Relaxed structures from a DFT study of these cases:
- a Si vacancy with added H near the interface of SiO2 on the polar faces of 4H-SiC
- a Si vacancy near the interface of SiO2 on the polar faces of 4H-SiC

They can include metastable forms and reference structures, such as a clean host or a free molecule. Learned potentials proposed many of the starting structures, and made any amorphous part.

A periodic cell (C91H9O63Si119, charge -3), relaxed in r2SCAN:
282
Lattice="11.0972 0 0 -0.4268 11.089 0 -0.8096 0.6209 25.9901" pbc="T T T"
C 4.06 4.633 0.495
C 4.932 1.631 0.635
C 3.169 7.623 0.618
C 7.96 1.039 0.725
C 1.884 2.38 0.746
C 0.971 5.298 0.719
C 6.157 6.86 0.689
C 8.273 9.025 0.689
C 2.316 10.558 0.747
C 10.849 0.109 0.751
C 10.013 3.05 0.772
C 7.033 3.888 0.765
C 9.181 6.064 0.804
C 0.181 8.286 0.789
C 5.303 9.813 0.768
Si 3.624 2.895 1.234
Si 2.752 5.85 1.174
Si 6.597 2.173 1.346
Si 5.738 5.126 1.295
Si 4.877 8.084 1.332
Si 1.893 8.815 1.343
Si 7.031 10.319 1.271
Si 1.458 0.66 1.377
Si 0.605 3.577 1.383
Si 8.736 4.316 1.39
Si -0.226 6.582 1.432
Si 7.853 7.318 1.351
Si 9.982 9.496 1.374
Si 4.034 11.039 1.36
Si 9.631 1.363 1.491
C 3.62 2.895 3.147
C 2.751 5.84 3.113
C 1.467 0.667 3.245
C 6.595 2.148 3.222
C 0.617 3.607 3.249
C 5.729 5.109 3.182
C 7.876 7.316 3.221
C 4.878 8.07 3.202
C 1.904 8.803 3.218
C 9.999 9.519 3.243
C 7.034 10.31 3.178
C 4.035 11.034 3.227
C 9.602 1.386 3.317
C 8.736 4.353 3.252
C -0.221 6.569 3.275
Si 5.31 3.383 3.845
Si 2.34 4.122 3.824
Si 4.45 6.34 3.829
Si 6.591 8.568 3.842
Si 6.171 0.427 3.864
Si 3.184 1.176 3.859
Si 0.21 1.894 3.923
Si 8.298 2.631 3.895
Si 10.445 4.843 3.897
Si 7.439 5.592 3.86
Si 1.497 7.07 3.856
Si 9.584 7.802 3.891
Si 3.607 9.303 3.869
Si 0.617 10.025 3.881
Si 8.727 10.748 3.901
C 6.171 0.415 5.742
C 3.183 1.171 5.746
C 5.313 3.375 5.728
C 2.343 4.12 5.717
C 7.444 5.595 5.735
C 4.456 6.341 5.713
C 1.497 7.072 5.735
C 6.592 8.563 5.722
C 3.61 9.301 5.745
C 0.2 1.897 5.785
C 8.297 2.631 5.763
C 10.444 4.849 5.763
C 9.591 7.806 5.756
C 0.62 10.03 5.758
C 8.726 10.754 5.767
Si 1.482 0.666 6.412
Si 9.578 1.394 6.397
Si 6.585 2.135 6.39
Si 3.613 2.891 6.395
Si 0.642 3.629 6.393
Si 8.727 4.364 6.389
Si 5.728 5.108 6.372
Si 2.768 5.84 6.392
Si -0.21 6.58 6.389
Si 7.869 7.33 6.376
Si 4.887 8.062 6.398
Si 1.91 8.8 6.399
Si 10.012 9.529 6.412
Si 7.016 10.273 6.404
Si 4.036 11.022 6.398
C 8.731 4.363 8.25
C 5.724 5.103 8.222
C -0.203 6.585 8.248
C 7.873 7.339 8.22
C 1.479 0.672 8.286
C 9.577 1.393 8.256
C 6.584 2.125 8.258
C 3.614 2.883 8.278
C 0.645 3.631 8.256
C 2.767 5.832 8.254
C 4.89 8.056 8.261
C 1.907 8.809 8.255
C 10.012 9.537 8.28
C 7.016 10.28 8.273
C 4.035 11.022 8.272
Si 7.872 0.909 8.929
Si 4.882 1.647 8.948
Si 1.911 2.402 8.932
Si 10.038 3.112 8.864
Si 6.985 3.866 8.861
Si 4.041 4.619 8.925
Si 1.072 5.355 8.935
Si 9.164 6.128 8.855
Si 6.178 6.819 8.948
Si 0.213 8.305 8.926
Si 8.29 9.04 8.918
Si 5.306 9.77 8.93
Si 2.336 10.515 8.924
Si -0.663 11.264 8.918
Si 3.18 7.562 8.969
C 10.046 3.09 10.716
C 6.987 3.815 10.701
C 9.201 6.123 10.692
C 6.293 6.716 10.717
C 3.027 7.529 10.739
C 7.884 0.904 10.831
C 1.908 2.405 10.829
C 4.047 4.612 10.818
C 1.059 5.315 10.829
C 0.168 8.317 10.804
C 8.285 9.041 10.803
C 5.321 9.857 10.799
C 2.321 10.523 10.803
C -0.669 11.275 10.801
C 4.875 1.65 10.866
Si 8.726 4.366 11.108
H 5.082 8.841 11.157
Si 1.476 0.668 11.412
Si 6.61 2.151 11.447
Si 5.786 5.144 11.384
Si 2.797 5.901 11.435
Si -0.232 6.56 11.398
Si 7.838 7.28 11.394
Si 1.928 8.761 11.411
Si 9.994 9.536 11.4
Si 9.584 1.424 11.451
Si 3.609 2.918 11.489
Si 0.603 3.622 11.457
Si 7.01 10.258 11.462
Si 4.017 10.987 11.487
C 8.743 4.345 12.834
C 1.478 0.678 13.275
C 5.819 5.091 13.294
C -0.271 6.536 13.307
C 7.904 7.277 13.322
C 1.888 8.798 13.307
C 10.013 9.564 13.269
C 9.59 1.458 13.431
C 6.624 2.172 13.38
C 0.573 3.627 13.417
C 2.796 5.868 13.355
C 7.026 10.279 13.361
C 4.017 10.987 13.411
C 3.587 2.926 13.455
C 4.93 8.083 13.745
Si 7.632 5.452 13.801
Si 9.601 7.813 13.85
Si 8.357 2.883 13.877
Si 5.356 3.417 13.947
Si 10.203 4.801 13.85
Si 4.567 6.357 13.947
Si 1.444 7.074 13.892
Si 0.625 10.032 13.879
Si 8.732 10.783 13.932
Si 6.167 0.422 13.956
Si 3.173 1.152 13.955
Si 0.229 1.88 13.991
Si 2.266 4.216 14.021
Si 6.624 8.516 14.034
Si 3.583 9.194 14.079
C 8.73 4.399 15.154
H 1.284 7.121 15.345
O 9.625 7.976 15.494
O 0.639 10.223 15.537
O 6.054 0.459 15.589
O 2.955 1.047 15.6
O 5.512 3.522 15.608
O 4.697 6.018 15.599
O 8.796 10.564 15.581
O 0.424 1.666 15.672
O 2.018 4.46 15.666
O 7.088 8.594 15.676
O 3.158 9.059 15.736
Si 8.579 9.043 16.137
Si 1.534 0.541 16.205
H 8.717 4.433 16.241
Si 5.162 4.802 16.525
H 10.389 1.712 17.044
Si 6.205 0.789 17.132
Si 2.425 5.105 17.092
Si 3.034 8.25 17.12
O 2.467 6.719 17.155
O 7.434 1.823 17.333
O 3.873 4.471 17.472
O 6.266 5.181 17.661
O 8.86 9.002 17.722
O 4.88 1.51 17.76
O 4.521 8.213 17.773
O 1.246 11.474 17.82
O 10.021 1.558 17.932
O 6.059 10.465 17.897
O 2.042 9.024 18.168
O 1.497 4.561 18.325
Si 8.614 2.17 18.369
O 8.738 3.787 18.551
Si 5.574 9.088 18.597
O 8.956 6.506 18.713
Si 8.412 8.027 18.914
Si 1.471 10.312 18.945
O 6.799 8.102 18.986
Si 4.54 2.223 19.171
Si 5.861 5.029 19.248
O 2.968 2.569 19.345
O 5.447 3.493 19.528
Si 8.687 5.104 19.487
Si 1.866 3.699 19.648
H 4.832 5.964 19.696
O 0.051 10.069 19.684
O 8.18 1.459 19.769
O 4.871 9.533 19.984
O 7.209 5.253 20.132
O 0.499 3.017 20.205
O 2.507 10.657 20.18
O 4.975 1.143 20.291
O 9.03 8.609 20.288
O 9.775 4.902 20.668
Si 4.064 10.743 20.658
Si 10.075 9.712 20.826
O 2.416 4.655 20.88
Si 8.66 1.185 21.275
Si -0.541 3.629 21.296
O 9.24 11.002 21.345
O 9.501 2.5 21.737
O 1.047 6.711 21.754
O -0.246 9.036 22.085
O 7.335 0.951 22.201
Si 1.642 5.256 22.172
O 4.52 10.654 22.219
O 0.393 4.237 22.502
Si 0.186 7.647 22.757
Si 5.614 11.523 23.055
O 9.959 6.801 23.2
O 2.527 5.514 23.505
O 5.208 1.567 23.821
O 1.138 7.921 24.044
O 8.835 4.457 24.087
O 4.101 3.7 24.212
O 9.767 2.031 24.311
O 5.074 5.992 24.297
O 3.931 8.18 24.26
O 6.668 8.251 24.267
O 2.382 10.115 24.325
O 8.706 10.377 24.324
O 6.164 10.658 24.291
O -0.002 11.238 24.323
O 2.617 1.582 24.357
Si 9.588 5.876 24.468
Si 3.674 5.176 24.608
Si 4.07 2.205 24.75
Si 5.316 7.513 24.819
Si 2.438 8.561 24.769
Si 7.312 9.673 24.833
Si 1.496 11.318 24.903
Si 9.632 11.625 24.886
Si 8.799 3.121 25.043
O 7.444 2.143 25.311
O -0.094 5.669 25.274
O 8.538 6.756 25.341
H 0.991 3.014 25.642
H 6.257 4.496 25.661
H -0.648 8.86 25.684
H 4.462 10.447 25.667

A periodic cell (C91H9O63Si119, charge -3), relaxed in r2SCAN:
282
Lattice="11.0972 0 0 -0.4268 11.089 0 -0.8096 0.6209 25.9901" pbc="T T T"
C 4.061 4.631 0.495
C 4.934 1.63 0.635
C 3.17 7.621 0.619
C 7.961 1.038 0.725
C 1.886 2.378 0.746
C 0.972 5.297 0.719
C 6.158 6.858 0.689
C 8.274 9.023 0.689
C 2.317 10.556 0.747
C 10.85 0.107 0.751
C 10.015 3.048 0.772
C 7.034 3.886 0.765
C 9.182 6.062 0.805
C 0.183 8.284 0.789
C 5.304 9.812 0.769
Si 3.626 2.893 1.234
Si 2.754 5.849 1.174
Si 6.598 2.171 1.347
Si 5.74 5.124 1.295
Si 4.878 8.082 1.333
Si 1.894 8.814 1.343
Si 7.032 10.317 1.272
Si 1.459 0.658 1.377
Si 0.607 3.575 1.382
Si 8.738 4.314 1.39
Si -0.225 6.581 1.432
Si 7.854 7.317 1.351
Si 9.983 9.494 1.374
Si 4.035 11.038 1.361
Si 9.632 1.362 1.491
C 3.622 2.894 3.147
C 2.752 5.838 3.113
C 1.468 0.665 3.245
C 6.596 2.146 3.223
C 0.619 3.605 3.249
C 5.73 5.106 3.183
C 7.877 7.314 3.221
C 4.88 8.067 3.202
C 1.906 8.801 3.219
C 10 9.516 3.243
C 7.035 10.308 3.179
C 4.036 11.032 3.228
C 9.603 1.385 3.316
C 8.738 4.351 3.252
C -0.221 6.567 3.276
Si 5.311 3.381 3.846
Si 2.342 4.12 3.824
Si 4.451 6.337 3.828
Si 6.592 8.566 3.842
Si 6.172 0.424 3.866
Si 3.185 1.174 3.859
Si 0.211 1.892 3.923
Si 8.299 2.628 3.896
Si 10.447 4.84 3.896
Si 7.44 5.59 3.858
Si 1.498 7.068 3.856
Si 9.584 7.801 3.892
Si 3.609 9.301 3.87
Si 0.619 10.023 3.882
Si 8.728 10.747 3.9
C 6.172 0.411 5.743
C 3.184 1.17 5.744
C 5.315 3.372 5.732
C 2.344 4.118 5.717
C 7.445 5.591 5.734
C 4.458 6.338 5.713
C 1.497 7.069 5.735
C 6.594 8.56 5.722
C 3.611 9.298 5.745
C 0.201 1.895 5.785
C 8.298 2.627 5.764
C 10.445 4.847 5.763
C 9.591 7.805 5.759
C 0.622 10.029 5.758
C 8.729 10.752 5.764
Si 1.484 0.665 6.413
Si 9.58 1.39 6.399
Si 6.585 2.128 6.394
Si 3.614 2.887 6.397
Si 0.644 3.626 6.392
Si 8.729 4.359 6.385
Si 5.73 5.105 6.367
Si 2.769 5.837 6.391
Si -0.209 6.578 6.387
Si 7.869 7.326 6.371
Si 4.887 8.063 6.398
Si 1.911 8.799 6.4
Si 10.014 9.53 6.411
Si 7.02 10.27 6.408
Si 4.035 11.019 6.403
C 8.734 4.357 8.247
C 5.733 5.103 8.228
C -0.203 6.584 8.248
C 7.872 7.33 8.224
C 1.479 0.672 8.286
C 9.577 1.391 8.257
C 6.583 2.118 8.262
C 3.618 2.882 8.28
C 0.647 3.63 8.255
C 2.768 5.831 8.254
C 4.89 8.061 8.261
C 1.909 8.806 8.255
C 10.015 9.534 8.28
C 7.025 10.272 8.266
C 4.028 11.018 8.265
Si 9.169 6.121 8.842
Si 7.871 0.898 8.942
Si 1.913 2.401 8.933
Si 10.043 3.106 8.862
Si 6.99 3.853 8.851
Si 4.036 4.615 8.925
Si 1.071 5.353 8.933
Si 6.164 6.833 8.891
Si 0.216 8.307 8.925
Si 8.291 9.047 8.917
Si 2.341 10.515 8.924
Si -0.661 11.266 8.918
Si 4.88 1.633 8.963
Si 3.181 7.564 8.969
Si 5.312 9.791 8.983
C 10.052 3.1 10.714
C 6.987 3.843 10.694
C 9.17 6.126 10.683
C 3.033 7.522 10.739
C 7.908 0.931 10.84
C 1.905 2.412 10.83
C 4.036 4.624 10.822
C 1.044 5.319 10.829
C 6.233 6.768 10.751
C 0.171 8.319 10.803
C 8.286 9.054 10.802
C 5.352 9.949 10.755
C 2.327 10.527 10.8
C -0.664 11.282 10.801
C 4.861 1.675 10.877
Si 8.732 4.362 11.109
H 5.482 7.483 11.126
Si 1.486 0.668 11.41
Si 6.605 2.151 11.443
Si 5.768 5.098 11.405
Si 2.778 5.906 11.439
Si -0.242 6.569 11.396
Si 7.877 7.312 11.411
Si 1.943 8.769 11.408
Si 9.998 9.546 11.399
Si 6.965 10.266 11.443
Si 9.591 1.435 11.454
Si 3.603 2.922 11.495
Si 0.602 3.625 11.458
Si 4.057 10.955 11.464
C 8.741 4.349 12.833
C 1.481 0.681 13.274
C 5.815 5.091 13.299
C -0.276 6.54 13.303
C 7.903 7.285 13.321
C 1.891 8.8 13.303
C 10.015 9.569 13.268
C 9.594 1.464 13.434
C 6.624 2.177 13.378
C 0.572 3.631 13.419
C 2.789 5.869 13.359
C 7.026 10.285 13.359
C 4.022 10.986 13.408
C 3.583 2.929 13.461
C 4.934 8.072 13.742
Si 7.634 5.454 13.805
Si 8.356 2.883 13.875
Si 10.203 4.804 13.85
Si 1.442 7.08 13.891
Si 9.605 7.823 13.852
Si 0.629 10.036 13.877
Si 8.727 10.788 13.927
Si 6.166 0.421 13.952
Si 3.179 1.146 13.951
Si 0.232 1.88 13.993
Si 5.352 3.411 13.953
Si 2.263 4.216 14.027
Si 4.558 6.356 13.959
Si 6.62 8.531 14.032
Si 3.591 9.198 14.066
C 8.726 4.407 15.152
H 1.272 7.125 15.344
O 9.622 7.977 15.494
O 0.644 10.223 15.535
O 6.057 0.47 15.588
O 2.96 1.046 15.598
O 5.517 3.522 15.612
O 4.696 6.011 15.605
O 8.799 10.567 15.579
O 0.43 1.668 15.674
O 2.014 4.462 15.672
O 7.089 8.596 15.673
O 3.167 9.055 15.727
Si 8.578 9.049 16.136
Si 1.54 0.542 16.203
H 8.711 4.445 16.239
Si 5.162 4.797 16.533
H 10.393 1.711 17.047
Si 6.208 0.795 17.131
Si 2.425 5.107 17.096
Si 3.039 8.252 17.114
O 2.471 6.721 17.153
O 7.437 1.828 17.335
O 3.872 4.468 17.477
O 6.266 5.179 17.666
O 8.861 9.006 17.721
O 4.884 1.515 17.764
O 4.525 8.216 17.77
O 1.249 11.476 17.819
O 10.025 1.56 17.935
O 6.062 10.469 17.894
O 2.047 9.028 18.162
O 1.497 4.566 18.331
Si 8.618 2.174 18.371
O 8.742 3.791 18.552
Si 5.577 9.092 18.594
O 8.958 6.51 18.714
Si 8.414 8.031 18.913
Si 1.475 10.313 18.942
O 6.801 8.105 18.985
Si 4.542 2.226 19.175
O 2.969 2.571 19.347
Si 5.863 5.032 19.254
O 5.447 3.496 19.535
Si 8.69 5.107 19.489
Si 1.868 3.702 19.653
H 4.835 5.968 19.7
O 0.056 10.067 19.683
O 8.184 1.463 19.771
O 4.875 9.537 19.982
O 7.213 5.256 20.135
O 0.501 3.019 20.209
O 2.51 10.657 20.178
O 4.976 1.146 20.295
O 9.031 8.614 20.288
O 9.778 4.906 20.671
Si 4.067 10.744 20.657
Si 10.079 9.715 20.825
O 2.418 4.655 20.885
Si 8.663 1.187 21.276
Si -0.539 3.632 21.299
O 9.246 11.007 21.344
O 9.502 2.503 21.74
O 1.048 6.712 21.756
O -0.245 9.037 22.085
O 7.338 0.951 22.202
Si 1.643 5.258 22.176
O 4.523 10.653 22.219
O 0.394 4.239 22.506
Si 0.187 7.648 22.758
Si 5.616 11.523 23.055
O 9.96 6.801 23.2
O 2.528 5.517 23.508
O 5.209 1.567 23.821
O 1.138 7.922 24.045
O 8.837 4.456 24.087
O 4.1 3.699 24.211
O 9.768 2.03 24.311
O 5.076 5.99 24.298
O 3.931 8.178 24.26
O 6.669 8.25 24.267
O 2.384 10.114 24.325
O 8.708 10.375 24.324
O 6.166 10.658 24.291
O -0.001 11.236 24.323
O 2.619 1.58 24.357
Si 9.589 5.875 24.468
Si 3.676 5.176 24.609
Si 4.071 2.204 24.749
Si 5.318 7.511 24.82
Si 2.44 8.56 24.769
Si 7.313 9.672 24.834
Si 1.498 11.317 24.903
Si 9.633 11.623 24.886
Si 8.8 3.12 25.043
O 7.445 2.143 25.311
O -0.093 5.669 25.274
O 8.538 6.755 25.341
H 0.994 3.012 25.642
H 6.258 4.493 25.662
H -0.646 8.859 25.684
H 4.463 10.445 25.667

A periodic cell (C91H9O63Si119, charge -2, net moment 1 μB), relaxed in r2SCAN:
282
Lattice="11.0972 0 0 -0.4268 11.089 0 -0.8096 0.6209 25.9901" pbc="T T T"
C 4.06 4.632 0.494
C 4.931 1.631 0.635
C 3.169 7.622 0.618
C 7.96 1.038 0.724
C 1.884 2.379 0.746
C 0.971 5.298 0.717
C 6.157 6.859 0.688
C 8.274 9.024 0.689
C 2.316 10.557 0.746
C 10.849 0.108 0.751
C 10.013 3.048 0.772
C 7.032 3.886 0.764
C 9.182 6.063 0.803
C 0.182 8.285 0.789
C 5.303 9.813 0.769
Si 3.624 2.894 1.228
Si 2.752 5.85 1.168
Si 6.596 2.172 1.341
Si 5.738 5.126 1.289
Si 7.853 7.318 1.346
Si 4.877 8.082 1.327
Si 1.893 8.815 1.338
Si 7.032 10.318 1.266
Si 1.458 0.658 1.373
Si 0.604 3.575 1.378
Si 8.736 4.314 1.385
Si -0.226 6.581 1.428
Si 9.982 9.495 1.37
Si 4.033 11.039 1.355
Si 9.631 1.362 1.488
C 3.619 2.894 3.147
C 2.75 5.839 3.113
C 1.467 0.666 3.245
C 6.595 2.147 3.221
C 0.617 3.605 3.249
C 5.728 5.107 3.182
C 7.876 7.315 3.221
C 4.878 8.069 3.202
C 1.904 8.802 3.219
C 9.999 9.517 3.244
C 7.034 10.309 3.178
C 4.035 11.032 3.227
C 9.601 1.385 3.317
C 8.736 4.352 3.251
C -0.222 6.568 3.275
Si 5.309 3.381 3.838
Si 2.34 4.12 3.818
Si 4.449 6.338 3.821
Si 6.591 8.568 3.834
Si 6.171 0.426 3.858
Si 3.184 1.174 3.853
Si 0.21 1.892 3.918
Si 8.298 2.629 3.889
Si 10.445 4.841 3.891
Si 7.439 5.591 3.852
Si 1.496 7.069 3.85
Si 9.584 7.801 3.885
Si 3.607 9.303 3.863
Si 0.617 10.023 3.877
Si 8.727 10.747 3.895
C 6.171 0.414 5.742
C 3.183 1.169 5.745
C 5.312 3.373 5.728
C 2.342 4.119 5.717
C 7.443 5.593 5.733
C 4.455 6.34 5.713
C 1.495 7.07 5.735
C 6.592 8.563 5.722
C 3.609 9.3 5.746
C 0.2 1.895 5.785
C 8.297 2.63 5.762
C 10.444 4.848 5.762
C 9.589 7.805 5.757
C 0.62 10.028 5.759
C 8.726 10.753 5.767
Si 1.482 0.664 6.407
Si 9.579 1.393 6.391
Si 6.585 2.134 6.382
Si 3.612 2.888 6.388
Si 0.641 3.627 6.386
Si 8.727 4.361 6.38
Si 5.727 5.105 6.358
Si 2.765 5.837 6.384
Si -0.212 6.578 6.381
Si 7.869 7.328 6.363
Si 4.886 8.064 6.381
Si 1.909 8.798 6.393
Si 10.012 9.529 6.405
Si 7.018 10.274 6.397
Si 4.036 11.023 6.392
C 8.73 4.361 8.248
C 5.723 5.102 8.22
C -0.207 6.583 8.247
C 7.869 7.336 8.22
C 1.48 0.669 8.286
C 9.577 1.392 8.255
C 6.582 2.125 8.256
C 3.613 2.881 8.277
C 0.644 3.628 8.255
C 2.764 5.829 8.254
C 4.888 8.063 8.262
C 1.909 8.803 8.258
C 10.012 9.534 8.28
C 7.018 10.281 8.273
C 4.035 11.022 8.271
Si 6.987 3.861 8.849
Si 9.163 6.123 8.842
Si 7.874 0.912 8.925
Si 4.881 1.648 8.945
Si 1.91 2.4 8.929
Si 10.039 3.109 8.859
Si 4.034 4.612 8.92
Si 1.065 5.35 8.928
Si 6.165 6.823 8.887
Si 0.212 8.304 8.919
Si 8.292 9.044 8.914
Si 5.309 9.782 8.927
Si 2.337 10.515 8.922
Si -0.662 11.264 8.915
Si 3.179 7.555 8.953
C 10.045 3.094 10.714
C 6.983 3.832 10.695
C 9.172 6.127 10.686
C 6.303 6.689 10.705
C 3.059 7.518 10.741
C 7.885 0.917 10.83
C 1.904 2.404 10.829
C 4.035 4.604 10.819
C 1.048 5.321 10.826
C 0.183 8.31 10.801
C 8.289 9.051 10.806
C 5.33 9.861 10.798
C 2.328 10.522 10.804
C -0.668 11.276 10.8
C 4.875 1.653 10.867
Si 8.727 4.363 11.11
H 5.072 8.863 11.179
Si 1.478 0.667 11.415
Si 5.757 5.097 11.412
Si 2.786 5.887 11.446
Si -0.241 6.565 11.403
Si 7.867 7.313 11.427
Si 1.942 8.767 11.42
Si 10.009 9.541 11.405
Si 9.586 1.427 11.456
Si 6.606 2.155 11.453
Si 3.601 2.907 11.497
Si 0.601 3.622 11.46
Si 7.015 10.276 11.47
Si 4.021 10.993 11.493
C 8.741 4.347 12.834
C 1.48 0.679 13.274
C 5.815 5.09 13.298
C -0.275 6.538 13.307
C 7.903 7.283 13.328
C 1.894 8.797 13.307
C 10.019 9.565 13.271
C 9.592 1.46 13.432
C 6.623 2.177 13.381
C 0.572 3.629 13.418
C 2.794 5.867 13.358
C 7.029 10.285 13.364
C 4.02 10.987 13.413
C 3.585 2.925 13.46
C 4.937 8.08 13.722
Si 7.633 5.45 13.809
Si 8.357 2.884 13.881
Si 10.202 4.801 13.854
Si 1.443 7.075 13.896
Si 9.606 7.819 13.861
Si 0.631 10.035 13.885
Si 8.736 10.786 13.939
Si 6.168 0.426 13.966
Si 3.173 1.149 13.962
Si 0.232 1.879 13.997
Si 5.351 3.414 13.96
Si 2.262 4.215 14.032
Si 4.565 6.358 13.958
Si 6.624 8.526 14.044
Si 3.589 9.194 14.084
C 8.726 4.404 15.155
H 1.277 7.123 15.347
O 9.62 7.976 15.499
O 0.646 10.222 15.538
O 6.055 0.464 15.593
O 2.957 1.044 15.602
O 5.514 3.533 15.612
O 4.709 6.027 15.6
O 8.799 10.562 15.583
O 0.429 1.666 15.671
O 2.011 4.465 15.668
O 7.087 8.597 15.676
O 3.172 9.047 15.73
Si 8.577 9.046 16.149
Si 1.535 0.542 16.215
H 8.71 4.44 16.242
Si 5.162 4.81 16.538
Si 6.208 0.789 17.142
H 10.39 1.724 17.061
Si 2.417 5.107 17.101
O 2.464 6.722 17.146
Si 3.039 8.25 17.126
O 7.44 1.821 17.331
O 3.868 4.476 17.468
O 6.264 5.188 17.668
O 8.856 9.002 17.73
O 4.883 1.512 17.762
O 4.525 8.211 17.772
O 1.244 11.476 17.825
O 10.021 1.554 17.943
O 6.06 10.46 17.893
O 2.045 9.033 18.16
O 1.491 4.561 18.329
Si 8.614 2.172 18.378
O 8.738 3.79 18.546
Si 5.574 9.087 18.604
O 8.956 6.507 18.714
Si 8.411 8.025 18.926
O 6.798 8.101 18.991
Si 1.469 10.313 18.952
Si 4.54 2.223 19.176
O 2.968 2.571 19.339
Si 5.865 5.032 19.261
O 5.447 3.495 19.526
Si 8.692 5.104 19.49
Si 1.865 3.698 19.654
H 4.834 5.966 19.705
O 0.049 10.062 19.681
O 8.174 1.463 19.774
O 4.865 9.534 19.984
O 7.215 5.252 20.138
O 0.501 3.012 20.21
O 2.504 10.658 20.184
O 4.973 1.142 20.293
O 9.027 8.61 20.296
O 9.782 4.901 20.666
Si 4.061 10.743 20.664
Si 10.075 9.714 20.831
O 2.416 4.656 20.88
Si 8.659 1.187 21.279
Si -0.538 3.627 21.301
O 9.243 11.007 21.344
O 9.498 2.503 21.74
O 1.047 6.713 21.753
O -0.244 9.04 22.088
O 7.336 0.949 22.205
Si 1.642 5.258 22.173
O 4.52 10.652 22.222
O 0.394 4.238 22.505
Si 0.186 7.648 22.757
Si 5.614 11.522 23.058
O 9.959 6.802 23.199
O 2.527 5.519 23.505
O 5.209 1.567 23.824
O 1.137 7.92 24.047
O 8.834 4.458 24.088
O 4.099 3.7 24.212
O 9.768 2.031 24.311
O 5.077 5.989 24.299
O 3.932 8.178 24.26
O 6.671 8.249 24.267
O 2.385 10.115 24.325
O 8.707 10.375 24.324
O 6.162 10.657 24.296
O -0.002 11.235 24.323
O 2.616 1.582 24.357
Si 9.588 5.876 24.465
Si 3.675 5.177 24.603
Si 4.069 2.204 24.746
Si 5.318 7.511 24.815
Si 2.439 8.56 24.765
Si 7.313 9.671 24.83
Si 1.497 11.317 24.899
Si 9.632 11.624 24.882
Si 8.799 3.121 25.039
O 7.444 2.141 25.311
O -0.094 5.666 25.274
O 8.54 6.758 25.342
H 0.992 3.012 25.641
H 6.256 4.495 25.66
H -0.647 8.859 25.684
H 4.461 10.445 25.667
